Relaxed crystal structures

TiPtZn2 (Cmcm), relaxed in r2SCAN:
{"group": "Cmcm", "cell": {"a": 5.51, "b": 10.085, "c": 4.262}, "sites": [["Ti", "4c", 0, 0.1983, 0.25], ["Pt", "4c", 0, 0.6574, 0.25], ["Zn", "8g", 0.2393, 0.9316, 0.25]]}

Tb2PtZn (P21/m), relaxed in r2SCAN:
{"group": "P2_1/m", "cell": {"a": 5.84, "b": 4.499, "c": 7.457, "beta": 112.69}, "sites": [["Tb", "2e", 0.1797, 0.25, 0.4148], ["Tb", "2e", 0.7163, 0.25, 0.9286], ["Pt", "2e", 0.146, 0.25, 0.7908], ["Zn", "2e", 0.6246, 0.25, 0.2961]]}

Tb2PtZn (Fm-3m), relaxed in r2SCAN:
{"group": "Fm-3m", "cell": {"a": 7.03}, "sites": [["Pt", "4a", 0, 0, 0], ["Zn", "4b", 0.5, 0.5, 0.5], ["Tb", "8c", 0.25, 0.25, 0.25]]}
